Relaxed structures from a DFT study of these cases:
- the etch reaction ZnO(s) + 2 Hacnac(g) → Zn(acnac)2(g) + H2O(g) (acnac = 4-iminopent-2-en-2-olate) of bulk ZnO (P63mc)
- the reaction Zn* + 2 Hacnac(g) → Zn vacancy holding 2 H + Zn(acnac)2(g) (acnac = 4-iminopent-2-en-2-olate) at a top Zn atom (originally bonded to 3 O) on bare wurtzite ZnO(10-10)
- the reaction Zn(acnac)2* + 2 H* (on O) → Zn vacancy holding 2 H + Zn(acnac)2(g) (acnac = 4-iminopent-2-en-2-olate) at a top Zn atom (originally bonded to 3 O) on bare wurtzite ZnO(10-10)
- a top Zn atom (originally bonded to 3 O) carrying 1 acnac (the surface has 1 H on its O atoms; acnac = 4-iminopent-2-en-2-olate) on bare wurtzite ZnO(10-10)
- the reaction Zn(acnac)* + Hacnac(g) → Zn(acnac)2* + H* (on O) (acnac = 4-iminopent-2-en-2-olate) at a top Zn atom (originally bonded to 3 O) on bare wurtzite ZnO(10-10)
- a top Zn atom (originally bonded to 3 O) carrying 2 acnac (the surface has 2 H on its O atoms; acnac = 4-iminopent-2-en-2-olate) on bare wurtzite ZnO(10-10)

They can include metastable forms and reference structures, such as a clean host or a free molecule. Learned potentials proposed many of the starting structures, and made any amorphous part.

A slab (C10H18N2O66Zn64), relaxed in r2SCAN+rVV10 with the first 64 atoms held:
160
Lattice="12.232 0 0 -5.4269 10.9622 0 0 0 30" pbc="T T F"
O 2.527 0.332 6
O 8.643 0.332 6
O 4.228 3.072 6
O 10.344 3.072 6
O -0.187 5.813 6
O 5.929 5.813 6
O 1.514 8.554 6
O 7.63 8.554 6
Zn 0.992 1.289 6.344
Zn 7.108 1.289 6.344
Zn 2.693 4.03 6.344
Zn 8.809 4.03 6.344
Zn -1.722 6.77 6.344
Zn 4.394 6.77 6.344
Zn -0.02 9.511 6.344
Zn 6.096 9.511 6.344
Zn 3.892 1.382 6.815
Zn 10.008 1.382 6.815
Zn -0.522 4.123 6.815
Zn 5.593 4.123 6.815
Zn 1.179 6.863 6.815
Zn 7.295 6.863 6.815
Zn -3.236 9.604 6.815
Zn 2.88 9.604 6.815
O 5.562 0.35 6.964
O 11.678 0.35 6.964
O 1.147 3.091 6.964
O 7.263 3.091 6.964
O 2.848 5.832 6.964
O 8.964 5.832 6.964
O -1.566 8.572 6.964
O 4.55 8.572 6.964
O 3.349 1.715 8.765
O 9.465 1.715 8.765
O -1.066 4.455 8.765
O 5.05 4.455 8.765
O 0.635 7.196 8.765
O 6.751 7.196 8.765
O -3.779 9.936 8.765
O 2.336 9.936 8.765
Zn 6.102 0.01 8.878
Zn 12.218 0.01 8.878
Zn 1.687 2.75 8.878
Zn 7.803 2.75 8.878
Zn 3.389 5.491 8.878
Zn 9.505 5.491 8.878
Zn -1.026 8.231 8.878
Zn 5.09 8.231 8.878
Zn 3.021 0.02 9.675
Zn 9.136 0.02 9.675
Zn 4.722 2.76 9.675
Zn 10.838 2.76 9.675
Zn 0.307 5.501 9.675
Zn 6.423 5.501 9.675
Zn 2.008 8.242 9.675
Zn 8.124 8.242 9.675
O 0.285 1.722 9.758
O 6.401 1.722 9.758
O 1.986 4.463 9.758
O 8.102 4.463 9.758
O -2.428 7.203 9.758
O 3.688 7.203 9.758
O -0.727 9.944 9.758
O 5.389 9.944 9.758
O 5.899 5.842 11.543
O 2.495 0.304 11.569
O 8.602 0.362 11.555
Zn 0.842 1.364 11.631
Zn 6.911 1.395 11.633
O 4.217 3.056 11.582
O 10.315 3.089 11.565
Zn 2.556 4.112 11.632
Zn 8.636 4.12 11.607
O -0.222 5.836 11.559
Zn -1.893 6.889 11.61
Zn 4.221 6.872 11.641
O 1.47 8.576 11.559
O 7.618 8.571 11.568
Zn -0.208 9.637 11.641
Zn 5.945 9.603 11.639
Zn 10.024 1.36 12.419
Zn -0.494 4.113 12.406
Zn 1.187 6.862 12.434
Zn 2.865 9.613 12.439
Zn 3.869 1.326 12.512
O 1.151 3.08 12.533
O 7.263 3.106 12.538
Zn 5.584 4.162 12.475
O 8.96 5.824 12.511
Zn 7.272 6.879 12.494
O -1.58 8.561 12.535
O 4.536 8.581 12.542
O 5.58 0.347 12.573
O 11.685 0.345 12.564
O 2.841 5.819 12.556
Zn -3.27 9.604 12.591
O 9.427 1.73 14.339
O -1.07 4.488 14.341
Zn 9.5 5.509 14.322
O 3.344 1.617 14.383
Zn 1.731 2.693 14.444
Zn 7.708 2.685 14.4
O 5.116 4.476 14.361
O 6.806 7.122 14.352
O 0.603 7.205 14.356
Zn 5.145 8.189 14.448
Zn -1.02 8.373 14.406
O 2.315 9.973 14.354
Zn 0.07 0.003 14.505
Zn 3.428 5.467 14.496
O -3.748 9.869 14.467
Zn 6.038 0.063 14.551
Zn -1.228 2.654 14.874
Zn 4.802 2.675 14.938
Zn 0.543 5.378 14.906
Zn 2.181 8.152 14.932
Zn 3.912 10.854 14.909
O 0.293 1.738 15.296
O 2.043 4.398 15.313
O 8.159 4.449 15.297
O -2.437 7.186 15.26
O 3.721 7.193 15.285
O 5.449 9.91 15.275
O 6.387 1.773 15.388
O -0.697 9.942 15.353
Zn 6.361 5.606 15.508
Zn 7.992 8.294 15.519
Zn -2.372 10.825 15.644
H 8.334 4.305 16.234
H -2.226 7.218 16.203
H 2.119 1.909 16.938
O 6.952 7.269 16.932
O -2.931 9.115 17.033
N 2.463 0.98 17.159
H 5.841 3.669 17.179
N 5.957 4.679 17.215
H 5.74 9.557 17.422
C 6.171 7.557 17.921
C 5.416 5.206 18.293
C 6.05 8.993 18.31
C -2.761 9.206 18.301
C 2.394 0.715 18.435
C 5.461 6.581 18.607
H 7.021 9.391 18.617
H -1.665 7.422 18.679
H -3.415 7.241 18.815
H 1.843 2.751 18.883
H 4.796 3.263 19
C -2.578 7.907 19.04
C -2.767 10.401 19.001
H 5.333 9.138 19.117
C 4.664 4.317 19.246
H 3.598 4.551 19.186
C 1.965 1.795 19.392
H 4.877 6.904 19.458
H 1.016 1.521 19.86
H -2.497 8.038 20.117
H -2.692 10.35 20.08
H 2.696 1.91 20.195
H 4.976 4.49 20.277

A slab (C10H18N2O66Zn64), relaxed in r2SCAN+rVV10 with the first 64 atoms held:
160
Lattice="12.232 0 0 -5.4269 10.9622 0 0 0 30" pbc="T T F"
O 2.527 0.332 6
O 8.643 0.332 6
O 4.228 3.072 6
O 10.344 3.072 6
O -0.187 5.813 6
O 5.929 5.813 6
O 1.514 8.554 6
O 7.63 8.554 6
Zn 0.992 1.289 6.344
Zn 7.108 1.289 6.344
Zn 2.693 4.03 6.344
Zn 8.809 4.03 6.344
Zn -1.722 6.77 6.344
Zn 4.394 6.77 6.344
Zn -0.02 9.511 6.344
Zn 6.096 9.511 6.344
Zn 3.892 1.382 6.815
Zn 10.008 1.382 6.815
Zn -0.522 4.123 6.815
Zn 5.593 4.123 6.815
Zn 1.179 6.863 6.815
Zn 7.295 6.863 6.815
Zn -3.236 9.604 6.815
Zn 2.88 9.604 6.815
O 5.562 0.35 6.964
O 11.678 0.35 6.964
O 1.147 3.091 6.964
O 7.263 3.091 6.964
O 2.848 5.832 6.964
O 8.964 5.832 6.964
O -1.566 8.572 6.964
O 4.55 8.572 6.964
O 3.349 1.715 8.765
O 9.465 1.715 8.765
O -1.066 4.455 8.765
O 5.05 4.455 8.765
O 0.635 7.196 8.765
O 6.751 7.196 8.765
O -3.779 9.936 8.765
O 2.336 9.936 8.765
Zn 6.102 0.01 8.878
Zn 12.218 0.01 8.878
Zn 1.687 2.75 8.878
Zn 7.803 2.75 8.878
Zn 3.389 5.491 8.878
Zn 9.505 5.491 8.878
Zn -1.026 8.231 8.878
Zn 5.09 8.231 8.878
Zn 3.021 0.02 9.675
Zn 9.136 0.02 9.675
Zn 4.722 2.76 9.675
Zn 10.838 2.76 9.675
Zn 0.307 5.501 9.675
Zn 6.423 5.501 9.675
Zn 2.008 8.242 9.675
Zn 8.124 8.242 9.675
O 0.285 1.722 9.758
O 6.401 1.722 9.758
O 1.986 4.463 9.758
O 8.102 4.463 9.758
O -2.428 7.203 9.758
O 3.688 7.203 9.758
O -0.727 9.944 9.758
O 5.389 9.944 9.758
O 5.899 5.842 11.543
O 2.495 0.304 11.57
O 8.602 0.362 11.555
Zn 0.842 1.364 11.631
Zn 6.911 1.395 11.633
O 4.217 3.056 11.582
O 10.315 3.088 11.566
Zn 2.556 4.112 11.632
Zn 8.636 4.12 11.607
O -0.222 5.836 11.559
Zn -1.893 6.889 11.61
Zn 4.221 6.872 11.641
O 1.47 8.576 11.56
O 7.618 8.571 11.568
Zn -0.208 9.637 11.641
Zn 5.945 9.603 11.639
Zn 10.024 1.359 12.419
Zn -0.494 4.113 12.406
Zn 1.187 6.863 12.434
Zn 2.865 9.613 12.44
Zn 3.869 1.327 12.512
O 1.151 3.08 12.533
O 7.263 3.105 12.538
Zn 5.584 4.162 12.475
O 8.96 5.824 12.51
Zn 7.272 6.879 12.493
O -1.58 8.561 12.535
O 4.536 8.581 12.542
O 5.58 0.347 12.574
O 11.685 0.345 12.564
O 2.84 5.819 12.556
Zn -3.27 9.604 12.591
O 9.427 1.73 14.339
O -1.07 4.489 14.341
Zn 9.5 5.508 14.321
O 3.343 1.617 14.384
Zn 1.731 2.694 14.444
Zn 7.708 2.684 14.4
O 5.116 4.476 14.361
O 6.808 7.123 14.353
O 0.603 7.205 14.357
Zn 5.146 8.189 14.448
Zn -1.02 8.374 14.406
O 2.315 9.973 14.354
Zn 0.07 0.003 14.505
Zn 3.428 5.467 14.496
O -3.748 9.869 14.467
Zn 6.038 0.063 14.552
Zn -1.228 2.654 14.873
Zn 4.802 2.676 14.938
Zn 0.543 5.378 14.906
Zn 2.182 8.152 14.932
Zn 3.912 10.854 14.909
O 0.292 1.738 15.296
O 2.043 4.399 15.313
O 8.158 4.448 15.297
O -2.436 7.185 15.26
O 3.721 7.193 15.285
O 5.449 9.91 15.275
O 6.386 1.773 15.389
O -0.698 9.942 15.354
Zn 6.361 5.606 15.508
Zn 7.992 8.294 15.521
Zn -2.373 10.825 15.643
H 8.333 4.305 16.234
H -2.223 7.214 16.202
H 2.117 1.91 16.939
O 6.948 7.267 16.933
O -2.937 9.116 17.03
N 2.46 0.98 17.16
H 5.841 3.666 17.176
N 5.957 4.677 17.214
H 5.742 9.556 17.422
C 6.166 7.554 17.921
C 5.411 5.202 18.29
C 6.045 8.99 18.311
C -2.766 9.206 18.299
C 2.387 0.713 18.435
C 5.455 6.577 18.604
H 7.015 9.384 18.625
H -1.667 7.423 18.676
H -3.418 7.237 18.805
H 1.825 2.747 18.884
H 4.814 3.258 19.012
C -2.584 7.905 19.035
C -2.773 10.399 19
H 3.583 4.521 19.135
H 5.322 9.134 19.113
C 4.651 4.313 19.235
C 1.956 1.792 19.393
H 4.868 6.9 19.454
H 1.013 1.513 19.867
H -2.507 8.033 20.113
H -2.697 10.348 20.079
H 2.691 1.913 20.191
H 4.925 4.51 20.273

A slab (C10H18N2O66Zn64), relaxed in r2SCAN+rVV10 with the first 64 atoms held:
160
Lattice="12.232 0 0 -5.4269 10.9622 0 0 0 30" pbc="T T F"
O 2.527 0.332 6
O 8.643 0.332 6
O 4.228 3.072 6
O 10.344 3.072 6
O -0.187 5.813 6
O 5.929 5.813 6
O 1.514 8.554 6
O 7.63 8.554 6
Zn 0.992 1.289 6.344
Zn 7.108 1.289 6.344
Zn 2.693 4.03 6.344
Zn 8.809 4.03 6.344
Zn -1.722 6.77 6.344
Zn 4.394 6.77 6.344
Zn -0.02 9.511 6.344
Zn 6.096 9.511 6.344
Zn 3.892 1.382 6.815
Zn 10.008 1.382 6.815
Zn -0.522 4.123 6.815
Zn 5.593 4.123 6.815
Zn 1.179 6.863 6.815
Zn 7.295 6.863 6.815
Zn -3.236 9.604 6.815
Zn 2.88 9.604 6.815
O 5.562 0.35 6.964
O 11.678 0.35 6.964
O 1.147 3.091 6.964
O 7.263 3.091 6.964
O 2.848 5.832 6.964
O 8.964 5.832 6.964
O -1.566 8.572 6.964
O 4.55 8.572 6.964
O 3.349 1.715 8.765
O 9.465 1.715 8.765
O -1.066 4.455 8.765
O 5.05 4.455 8.765
O 0.635 7.196 8.765
O 6.751 7.196 8.765
O -3.779 9.936 8.765
O 2.336 9.936 8.765
Zn 6.102 0.01 8.878
Zn 12.218 0.01 8.878
Zn 1.687 2.75 8.878
Zn 7.803 2.75 8.878
Zn 3.389 5.491 8.878
Zn 9.505 5.491 8.878
Zn -1.026 8.231 8.878
Zn 5.09 8.231 8.878
Zn 3.021 0.02 9.675
Zn 9.136 0.02 9.675
Zn 4.722 2.76 9.675
Zn 10.838 2.76 9.675
Zn 0.307 5.501 9.675
Zn 6.423 5.501 9.675
Zn 2.008 8.242 9.675
Zn 8.124 8.242 9.675
O 0.285 1.722 9.758
O 6.401 1.722 9.758
O 1.986 4.463 9.758
O 8.102 4.463 9.758
O -2.428 7.203 9.758
O 3.688 7.203 9.758
O -0.727 9.944 9.758
O 5.389 9.944 9.758
O 5.899 5.842 11.543
O 2.495 0.304 11.569
O 8.602 0.362 11.555
Zn 0.842 1.364 11.631
Zn 6.911 1.395 11.633
O 4.216 3.055 11.581
O 10.315 3.088 11.565
Zn 2.556 4.112 11.632
Zn 8.636 4.12 11.607
O -0.222 5.836 11.558
Zn -1.893 6.889 11.611
Zn 4.221 6.872 11.641
O 1.47 8.576 11.559
O 7.618 8.571 11.568
Zn -0.208 9.637 11.641
Zn 5.945 9.604 11.639
Zn 10.024 1.36 12.419
Zn -0.494 4.112 12.406
Zn 1.186 6.862 12.433
Zn 2.864 9.613 12.439
Zn 3.868 1.326 12.514
O 1.151 3.08 12.533
O 7.263 3.105 12.538
Zn 5.584 4.162 12.474
O 8.96 5.824 12.512
Zn 7.272 6.879 12.494
O -1.58 8.561 12.535
O 4.535 8.581 12.541
O 5.58 0.346 12.573
O 11.685 0.345 12.565
O 2.84 5.819 12.556
Zn -3.27 9.604 12.592
O 9.427 1.731 14.339
O -1.07 4.488 14.341
Zn 9.501 5.506 14.323
O 3.343 1.615 14.386
Zn 1.732 2.694 14.445
Zn 7.708 2.685 14.401
O 5.115 4.475 14.359
O 6.805 7.123 14.353
O 0.602 7.205 14.356
Zn 5.144 8.19 14.447
Zn -1.022 8.373 14.406
O 2.314 9.973 14.354
Zn 0.072 0.004 14.505
Zn 3.428 5.468 14.496
O -3.748 9.868 14.468
Zn 6.037 0.063 14.551
Zn -1.228 2.654 14.875
Zn 4.802 2.675 14.938
Zn 0.543 5.378 14.905
Zn 2.179 8.152 14.931
Zn 3.911 10.855 14.909
O 0.293 1.739 15.297
O 2.043 4.399 15.314
O 8.157 4.449 15.298
O -2.437 7.184 15.258
O 3.719 7.194 15.283
O 5.449 9.911 15.273
O 6.386 1.772 15.387
O -0.697 9.941 15.353
Zn 6.361 5.607 15.506
Zn 7.991 8.293 15.521
Zn -2.372 10.822 15.647
H 8.329 4.306 16.236
H -2.23 7.223 16.201
H 2.074 1.885 16.936
O 6.946 7.273 16.935
O -2.925 9.1 17.033
N 2.437 0.963 17.161
H 5.812 3.68 17.171
N 5.945 4.688 17.211
H 5.748 9.572 17.415
C 6.155 7.567 17.913
C 5.369 5.224 18.269
C 6.042 9.003 18.305
C -2.771 9.192 18.304
C 2.356 0.696 18.436
C 5.425 6.596 18.587
H 7.014 9.389 18.625
H -1.678 7.406 18.692
H -3.43 7.227 18.807
H 1.718 2.71 18.87
H 3.495 4.445 18.884
C -2.595 7.892 19.043
C -2.792 10.386 19.004
H 4.822 3.294 19.058
H 5.317 9.152 19.103
C 4.546 4.344 19.168
C 1.902 1.769 19.389
H 4.825 6.926 19.425
H 0.985 1.458 19.894
H -2.528 8.021 20.122
H -2.731 10.335 20.083
H 2.654 1.934 20.165
H 4.636 4.636 20.215

A slab (C10H18N2O66Zn64), relaxed in r2SCAN+rVV10 with the first 64 atoms held:
160
Lattice="12.232 0 0 -5.4269 10.9622 0 0 0 30" pbc="T T F"
O 2.527 0.332 6
O 8.643 0.332 6
O 4.228 3.072 6
O 10.344 3.072 6
O -0.187 5.813 6
O 5.929 5.813 6
O 1.514 8.554 6
O 7.63 8.554 6
Zn 0.992 1.289 6.344
Zn 7.108 1.289 6.344
Zn 2.693 4.03 6.344
Zn 8.809 4.03 6.344
Zn -1.722 6.77 6.344
Zn 4.394 6.77 6.344
Zn -0.02 9.511 6.344
Zn 6.096 9.511 6.344
Zn 3.892 1.382 6.815
Zn 10.008 1.382 6.815
Zn -0.522 4.123 6.815
Zn 5.593 4.123 6.815
Zn 1.179 6.863 6.815
Zn 7.295 6.863 6.815
Zn -3.236 9.604 6.815
Zn 2.88 9.604 6.815
O 5.562 0.35 6.964
O 11.678 0.35 6.964
O 1.147 3.091 6.964
O 7.263 3.091 6.964
O 2.848 5.832 6.964
O 8.964 5.832 6.964
O -1.566 8.572 6.964
O 4.55 8.572 6.964
O 3.349 1.715 8.765
O 9.465 1.715 8.765
O -1.066 4.455 8.765
O 5.05 4.455 8.765
O 0.635 7.196 8.765
O 6.751 7.196 8.765
O -3.779 9.936 8.765
O 2.336 9.936 8.765
Zn 6.102 0.01 8.878
Zn 12.218 0.01 8.878
Zn 1.687 2.75 8.878
Zn 7.803 2.75 8.878
Zn 3.389 5.491 8.878
Zn 9.505 5.491 8.878
Zn -1.026 8.231 8.878
Zn 5.09 8.231 8.878
Zn 3.021 0.02 9.675
Zn 9.136 0.02 9.675
Zn 4.722 2.76 9.675
Zn 10.838 2.76 9.675
Zn 0.307 5.501 9.675
Zn 6.423 5.501 9.675
Zn 2.008 8.242 9.675
Zn 8.124 8.242 9.675
O 0.285 1.722 9.758
O 6.401 1.722 9.758
O 1.986 4.463 9.758
O 8.102 4.463 9.758
O -2.428 7.203 9.758
O 3.688 7.203 9.758
O -0.727 9.944 9.758
O 5.389 9.944 9.758
O 5.899 5.843 11.543
O 2.495 0.304 11.569
O 8.601 0.362 11.555
Zn 0.842 1.363 11.631
Zn 6.91 1.395 11.634
O 4.216 3.056 11.581
O 10.315 3.089 11.565
Zn 2.556 4.112 11.633
Zn 8.636 4.12 11.608
O -0.222 5.836 11.558
Zn -1.893 6.889 11.611
Zn 4.221 6.873 11.641
O 1.469 8.576 11.559
O 7.618 8.571 11.568
Zn -0.209 9.637 11.642
Zn 5.945 9.603 11.64
Zn 10.024 1.36 12.418
Zn -0.493 4.112 12.406
Zn 1.186 6.863 12.434
Zn 2.864 9.614 12.439
Zn 3.867 1.327 12.515
O 1.151 3.08 12.532
O 7.262 3.106 12.538
Zn 5.584 4.163 12.475
O 8.959 5.824 12.51
Zn 7.272 6.88 12.495
O -1.581 8.561 12.535
O 4.535 8.581 12.541
O 5.579 0.347 12.573
O 11.684 0.345 12.563
O 2.84 5.819 12.555
Zn -3.27 9.605 12.592
O 9.425 1.731 14.337
O -1.071 4.489 14.339
Zn 9.498 5.507 14.322
O 3.343 1.618 14.386
Zn 1.73 2.694 14.445
Zn 7.706 2.686 14.401
O 5.116 4.478 14.36
O 6.808 7.125 14.354
O 0.602 7.206 14.355
Zn 5.145 8.189 14.449
Zn -1.022 8.373 14.406
O 2.312 9.974 14.353
Zn 0.07 0.004 14.504
Zn 3.427 5.468 14.495
O -3.749 9.87 14.468
Zn 6.035 0.064 14.552
Zn -1.231 2.655 14.872
Zn 4.801 2.679 14.94
Zn 0.541 5.379 14.905
Zn 2.179 8.154 14.931
Zn 3.91 10.855 14.908
O 0.29 1.739 15.295
O 2.042 4.399 15.312
O 8.156 4.449 15.297
O -2.436 7.183 15.259
O 3.719 7.194 15.283
O 5.446 9.912 15.274
O 6.385 1.774 15.387
O -0.7 9.942 15.353
Zn 6.361 5.609 15.509
Zn 7.993 8.295 15.525
Zn -2.374 10.825 15.647
H 8.326 4.306 16.235
H -2.222 7.21 16.201
H 2.1 1.901 16.94
O 6.942 7.27 16.935
O -2.933 9.109 17.031
N 2.448 0.973 17.161
H 5.823 3.672 17.173
N 5.95 4.682 17.214
H 5.74 9.563 17.421
C 6.156 7.559 17.918
C 5.384 5.212 18.278
C 6.039 8.995 18.31
C -2.772 9.199 18.301
C 2.37 0.705 18.436
C 5.435 6.585 18.596
H 7.01 9.387 18.627
H -1.683 7.41 18.68
H -3.435 7.236 18.816
H 1.77 2.729 18.88
H 3.52 4.449 18.942
C -2.595 7.899 19.04
C -2.785 10.393 19.002
H 4.836 3.277 19.055
H 5.316 9.142 19.11
C 4.579 4.328 19.189
C 1.925 1.78 19.392
H 4.841 6.911 19.439
H 0.993 1.484 19.878
H -2.513 8.03 20.118
H -2.713 10.341 20.081
H 2.667 1.921 20.182
H 4.706 4.603 20.236

A slab (C10H18N2O66Zn64), relaxed in r2SCAN+rVV10 with the first 64 atoms held:
160
Lattice="12.232 0 0 -5.4269 10.9622 0 0 0 30" pbc="T T F"
O 2.527 0.332 6
O 8.643 0.332 6
O 4.228 3.072 6
O 10.344 3.072 6
O -0.187 5.813 6
O 5.929 5.813 6
O 1.514 8.554 6
O 7.63 8.554 6
Zn 0.992 1.289 6.344
Zn 7.108 1.289 6.344
Zn 2.693 4.03 6.344
Zn 8.809 4.03 6.344
Zn -1.722 6.77 6.344
Zn 4.394 6.77 6.344
Zn -0.02 9.511 6.344
Zn 6.096 9.511 6.344
Zn 3.892 1.382 6.815
Zn 10.008 1.382 6.815
Zn -0.522 4.123 6.815
Zn 5.593 4.123 6.815
Zn 1.179 6.863 6.815
Zn 7.295 6.863 6.815
Zn -3.236 9.604 6.815
Zn 2.88 9.604 6.815
O 5.562 0.35 6.964
O 11.678 0.35 6.964
O 1.147 3.091 6.964
O 7.263 3.091 6.964
O 2.848 5.832 6.964
O 8.964 5.832 6.964
O -1.566 8.572 6.964
O 4.55 8.572 6.964
O 3.349 1.715 8.765
O 9.465 1.715 8.765
O -1.066 4.455 8.765
O 5.05 4.455 8.765
O 0.635 7.196 8.765
O 6.751 7.196 8.765
O -3.779 9.936 8.765
O 2.336 9.936 8.765
Zn 6.102 0.01 8.878
Zn 12.218 0.01 8.878
Zn 1.687 2.75 8.878
Zn 7.803 2.75 8.878
Zn 3.389 5.491 8.878
Zn 9.505 5.491 8.878
Zn -1.026 8.231 8.878
Zn 5.09 8.231 8.878
Zn 3.021 0.02 9.675
Zn 9.136 0.02 9.675
Zn 4.722 2.76 9.675
Zn 10.838 2.76 9.675
Zn 0.307 5.501 9.675
Zn 6.423 5.501 9.675
Zn 2.008 8.242 9.675
Zn 8.124 8.242 9.675
O 0.285 1.722 9.758
O 6.401 1.722 9.758
O 1.986 4.463 9.758
O 8.102 4.463 9.758
O -2.428 7.203 9.758
O 3.688 7.203 9.758
O -0.727 9.944 9.758
O 5.389 9.944 9.758
O 7.593 8.57 11.548
O 8.601 0.331 11.569
O 2.489 0.362 11.569
Zn 0.817 1.41 11.637
Zn 6.926 1.387 11.633
O 4.204 3.085 11.571
O 10.342 3.112 11.578
Zn 2.533 4.133 11.63
Zn 8.632 4.118 11.615
O -0.2 5.837 11.564
O 5.923 5.818 11.587
Zn -1.889 6.843 11.615
Zn 4.248 6.868 11.645
O 1.488 8.54 11.565
Zn -0.172 9.586 11.609
Zn 5.919 9.609 11.634
Zn 9.997 1.389 12.414
Zn -3.234 9.595 12.387
O 5.529 0.331 12.495
O 11.668 0.357 12.534
Zn 3.878 1.394 12.495
O 7.258 3.088 12.527
Zn 5.575 4.116 12.509
Zn -0.494 4.158 12.495
O 8.969 5.805 12.521
Zn 1.201 6.838 12.51
Zn 7.306 6.89 12.516
O -1.588 8.567 12.492
Zn 2.894 9.555 12.454
O 1.153 3.097 12.556
O 2.871 5.814 12.55
O 4.572 8.563 12.561
O 9.475 1.74 14.341
O -3.813 9.945 14.332
O 2.296 9.919 14.34
Zn 6.068 0.012 14.372
O 3.349 1.696 14.392
Zn 7.775 2.77 14.447
O 5.065 4.414 14.448
O -1.018 4.506 14.429
Zn 9.465 5.383 14.401
O 0.6 7.203 14.364
O 6.895 7.268 14.397
Zn -1.099 8.179 14.358
Zn 12.121 0.062 14.469
Zn 1.709 2.82 14.476
Zn 3.383 5.493 14.486
Zn 5.188 8.218 14.514
H -4.114 9.09 14.685
Zn -1.204 2.678 14.933
Zn 6.597 5.488 14.945
Zn 3.826 10.88 14.915
H -3.468 7.437 15.026
O 6.443 1.664 15.209
O -2.543 7.168 15.167
O 3.737 7.207 15.25
Zn 2.128 8.171 15.154
O -0.744 9.881 15.23
Zn -2.363 10.945 15.221
O 0.34 1.72 15.289
Zn 4.834 2.648 15.264
Zn 0.415 5.515 15.335
O 5.375 9.962 15.319
O 8.101 4.432 15.354
O 2 4.486 15.359
O 1.261 8.299 17.111
H -2.565 5.279 17.177
H 3.244 6.611 17.179
Zn -0.424 9.683 17.152
O 3.223 0.226 17.252
H 1.251 1.773 17.352
H 7.166 3.105 17.356
H 2.194 3.274 17.388
C 3.357 1.475 17.547
C 1.198 7.079 17.523
C 4.6 2.119 17.637
C 0.001 6.338 17.567
C 2.112 2.266 17.803
C -1.309 6.918 17.758
N -1.532 8.199 17.786
N 6.062 0.19 17.878
C 5.873 1.479 17.865
H 4.562 3.164 17.932
H 0.096 5.327 17.952
C -2.42 5.95 18.029
C 2.482 6.45 17.953
H -2.51 8.41 17.951
H 1.599 10.917 18.087
C 7.009 2.405 18.183
H 2.37 5.39 18.168
H 8.869 6.467 18.203
H 7.937 1.855 18.344
H 1.969 2.339 18.886
H -2.18 5.336 18.901
H 2.812 6.976 18.855
H 6.782 2.987 19.08
